Relaxed crystal structures

Mg2AlNbO6 (R32), relaxed in r2SCAN:
{"group": "R32", "cell": {"a": 5.083, "c": 27.296}, "sites": [["Nb", "6c", 0, 0, 0.0557], ["Mg", "6c", 0, 0, 0.1934], ["Mg", "6c", 0, 0, 0.3034], ["Al", "6c", 0, 0, 0.4549], ["O", "9d", 0.2886, 0, 0], ["O", "18f", 0.6672, -0.0109, 0.25], ["O", "9e", 0.2842, 0, 0.5]]}

RbNbO3 (P63/mmc), relaxed in r2SCAN:
{"group": "P6_3/mmc", "cell": {"a": 5.968, "c": 9.655}, "sites": [["Rb", "2a", 0, 0, 0], ["Rb", "2c", "1/3", "2/3", 0.25], ["Nb", "4f", "1/3", "2/3", 0.6068], ["O", "6g", 0.5, 0, 0], ["O", "6h", 0.8073, 0.6146, 0.25]]}

K2AlNbO5 (P-6m2), relaxed in r2SCAN:
{"group": "P-6m2", "cell": {"a": 5.765, "c": 9.617}, "sites": [["Nb", "2g", 0, 0, 0.1469], ["Al", "2h", "1/3", "2/3", 0.3215], ["K", "1c", "1/3", "2/3", 0], ["K", "1b", 0, 0, 0.5], ["K", "2i", "2/3", "1/3", 0.1959], ["O", "3j", 0.8543, 0.1457, 0], ["O", "6n", 0.1678, 0.8322, 0.2536], ["O", "1d", "1/3", "2/3", 0.5]]}

Rb2AlNbO5 (P-6m2), relaxed in r2SCAN:
{"group": "P-6m2", "cell": {"a": 5.851, "c": 9.665}, "sites": [["Nb", "2g", 0, 0, 0.1466], ["Al", "2h", "1/3", "2/3", 0.3207], ["Rb", "1c", "1/3", "2/3", 0], ["Rb", "1b", 0, 0, 0.5], ["Rb", "2i", "2/3", "1/3", 0.2105], ["O", "3j", 0.8573, 0.1427, 0], ["O", "6n", 0.1679, 0.8321, 0.253], ["O", "1d", "1/3", "2/3", 0.5]]}

KNbO3 (P63/mmc), relaxed in r2SCAN:
{"group": "P6_3/mmc", "cell": {"a": 5.861, "c": 9.65}, "sites": [["K", "2a", 0, 0, 0], ["K", "2c", "1/3", "2/3", 0.25], ["Nb", "4f", "1/3", "2/3", 0.6078], ["O", "6g", 0.5, 0, 0], ["O", "6h", 0.8107, 0.6214, 0.25]]}

NaNbO3 (R32), relaxed in r2SCAN:
{"group": "R32", "cell": {"a": 5.565, "c": 14.111}, "sites": [["Nb", "6c", 0, 0, 0.1], ["Na", "6c", 0, 0, 0.3872], ["O", "9d", 0.2586, 0, 0], ["O", "9e", 0.6227, 0, 0.5]]}

K2AlNbO5 (P-6m2), relaxed in PBEsol:
{"group": "P-6m2", "cell": {"a": 5.761, "c": 9.615}, "sites": [["Nb", "2g", 0, 0, 0.1463], ["Al", "2h", "1/3", "2/3", 0.3211], ["K", "1c", "1/3", "2/3", 0], ["K", "1b", 0, 0, 0.5], ["K", "2i", "2/3", "1/3", 0.1936], ["O", "3j", 0.854, 0.146, 0], ["O", "6n", 0.1673, 0.8327, 0.253], ["O", "1d", "1/3", "2/3", 0.5]]}

KNbO3 (R3m), relaxed in PBEsol:
{"group": "R3m", "cell": {"a": 5.658, "c": 6.949}, "sites": [["K", "3a", 0, 0, 0.012], ["Nb", "3a", 0, 0, 0.5014], ["O", "9b", 0.4995, 0.5005, 0.0272]]}
